Relaxed structures from a DFT study of these cases:
- In in place of one Al atom in the top plane of the Al-terminated γ-TiAl(110) surface; indices of the four-atom cell
- In in place of one Al atom 2.7 Å below the Al-terminated γ-TiAl(110) surface; indices of the four-atom cell
- In in place of one Al atom 5.5 Å below the Al-terminated γ-TiAl(110) surface; indices of the four-atom cell

They can include metastable forms, forms that only their symmetry keeps from distorting, and reference structures, such as a clean host or a free molecule. Many lattices were held, and may come from another functional. Learned potentials proposed many of the starting structures, and made any amorphous part.

A slab (29 Al, 1 In and 24 Ti atoms), relaxed in rev-vdW-DF2 with the first 18 atoms held:
54
Lattice="8.5959 0 0 -2.7507 7.9604 0 0 0 24.7" pbc="T T F"
Al 4.298 0 5.5
Al -0.459 1.327 5.5
Al 3.381 2.654 5.5
Al -1.375 3.98 5.5
Al 2.464 5.307 5.5
Al -2.292 6.634 5.5
Ti 1.92 0.663 6.904
Ti 5.759 1.99 6.904
Ti 1.003 3.317 6.904
Ti 4.842 4.644 6.904
Ti 0.086 5.97 6.904
Ti 3.925 7.297 6.904
Al 4.298 0 8.307
Al -0.459 1.327 8.307
Al 3.381 2.654 8.307
Al -1.375 3.98 8.307
Al 2.464 5.307 8.307
Al -2.292 6.634 8.307
Ti 1.921 0.664 9.727
Ti 5.758 1.99 9.727
Ti 1.004 3.317 9.729
Ti 4.841 4.643 9.729
Ti 0.087 5.971 9.729
Ti 3.924 7.297 9.729
Al 4.298 0 11.117
Al -0.459 1.327 11.115
Al 3.381 2.654 11.117
Al -1.375 3.981 11.117
Al 2.464 5.307 11.117
Al -2.293 6.634 11.117
Ti 1.923 0.665 12.502
Ti 5.754 1.99 12.502
Ti 1.006 3.318 12.506
Ti 4.839 4.642 12.508
Ti 0.089 5.974 12.508
Ti 3.921 7.298 12.506
Al 4.296 0.002 13.932
Al -0.459 1.328 13.918
Al 3.381 2.655 13.932
Al -1.371 3.985 13.921
Al 2.463 5.309 13.923
Al 6.297 6.632 13.921
Ti 1.893 0.655 15.339
Ti 5.784 2.001 15.339
Ti 0.998 3.3 15.342
Ti 4.862 4.634 15.347
Ti 0.065 5.982 15.346
Ti 3.927 7.316 15.342
Al 4.279 0.051 16.659
Al 8.136 1.328 16.658
Al 3.398 2.604 16.659
Al -1.365 3.982 16.658
Al 6.291 6.634 16.658
In 2.462 5.307 16.927

A slab (29 Al, 1 In and 24 Ti atoms), relaxed in rev-vdW-DF2 with the first 18 atoms held:
54
Lattice="8.5959 0 0 -2.7507 7.9604 0 0 0 24.7" pbc="T T F"
Al 4.298 0 5.5
Al -0.459 1.327 5.5
Al 3.381 2.654 5.5
Al -1.375 3.98 5.5
Al 2.464 5.307 5.5
Al -2.292 6.634 5.5
Ti 1.92 0.663 6.904
Ti 5.759 1.99 6.904
Ti 1.003 3.317 6.904
Ti 4.842 4.644 6.904
Ti 0.086 5.97 6.904
Ti 3.925 7.297 6.904
Al 4.298 0 8.307
Al -0.459 1.327 8.307
Al 3.381 2.654 8.307
Al -1.375 3.98 8.307
Al 2.464 5.307 8.307
Al -2.292 6.634 8.307
Ti 1.918 0.661 9.729
Ti 5.761 1.988 9.727
Ti 1.001 3.32 9.727
Ti 4.844 4.647 9.73
Ti 0.09 5.972 9.734
Ti 3.921 7.297 9.734
Al 4.298 0.004 11.133
Al -0.456 1.325 11.11
Al 3.38 2.655 11.083
Al 7.216 3.985 11.11
Al 2.463 5.307 11.133
Al -2.292 6.635 11.112
Ti 1.882 0.633 12.502
Ti 5.816 1.994 12.499
Ti 0.944 3.32 12.499
Ti 4.878 4.68 12.502
Ti 0.065 5.967 12.518
Ti 3.945 7.307 12.518
In 3.379 2.658 13.934
Al 2.45 5.345 13.942
Al 1.56 7.93 13.942
Al -0.452 1.33 13.954
Al 7.211 3.987 13.955
Al -2.293 6.638 13.956
Ti 1.89 0.642 15.405
Ti 5.806 1.996 15.403
Ti 0.952 3.322 15.402
Ti 4.869 4.676 15.406
Ti 0.08 5.975 15.378
Ti 3.928 7.303 15.378
Al 4.299 0.007 16.686
Al 8.138 1.322 16.714
Al 3.379 2.659 16.746
Al -1.378 3.996 16.715
Al 2.459 5.31 16.685
Al -2.294 6.639 16.712

A slab (29 Al, 1 In and 24 Ti atoms), relaxed in rev-vdW-DF2 with the first 18 atoms held:
54
Lattice="8.5959 0 0 -2.7507 7.9604 0 0 0 24.7" pbc="T T F"
Al 4.298 0 5.5
Al -0.459 1.327 5.5
Al 3.381 2.654 5.5
Al -1.375 3.98 5.5
Al 2.464 5.307 5.5
Al -2.292 6.634 5.5
Ti 1.92 0.663 6.904
Ti 5.759 1.99 6.904
Ti 1.003 3.317 6.904
Ti 4.842 4.644 6.904
Ti 0.086 5.97 6.904
Ti 3.925 7.297 6.904
Al 4.298 0 8.307
Al -0.459 1.327 8.307
Al 3.381 2.654 8.307
Al -1.375 3.98 8.307
Al 2.464 5.307 8.307
Al -2.292 6.634 8.307
Ti 1.882 0.63 9.728
Ti 5.818 1.991 9.729
Ti 0.943 3.317 9.729
Ti 4.879 4.678 9.728
Ti 0.068 5.965 9.74
Ti 3.943 7.304 9.74
Al -0.45 1.326 11.141
In 3.38 2.655 11.15
Al 7.211 3.985 11.141
Al 2.451 5.341 11.137
Al -2.293 6.636 11.139
Al 1.559 7.928 11.137
Ti 0.065 5.967 12.537
Ti 3.944 7.307 12.536
Ti 1.879 0.632 12.557
Ti 5.82 1.995 12.56
Ti 0.94 3.319 12.56
Ti 4.88 4.681 12.557
Al 4.297 0.007 13.952
Al -0.457 1.327 13.98
Al 3.379 2.659 14.006
Al 7.215 3.989 13.981
Al 2.462 5.31 13.952
Al -2.294 6.638 13.977
Ti 1.916 0.668 15.391
Ti 5.757 1.994 15.396
Ti 1.001 3.326 15.396
Ti 4.842 4.652 15.391
Ti 0.09 5.978 15.386
Ti 3.917 7.302 15.386
Al 4.295 0.007 16.698
Al 8.134 1.33 16.713
Al 3.379 2.661 16.716
Al -1.376 3.99 16.714
Al 2.462 5.314 16.698
Al -2.294 6.64 16.71
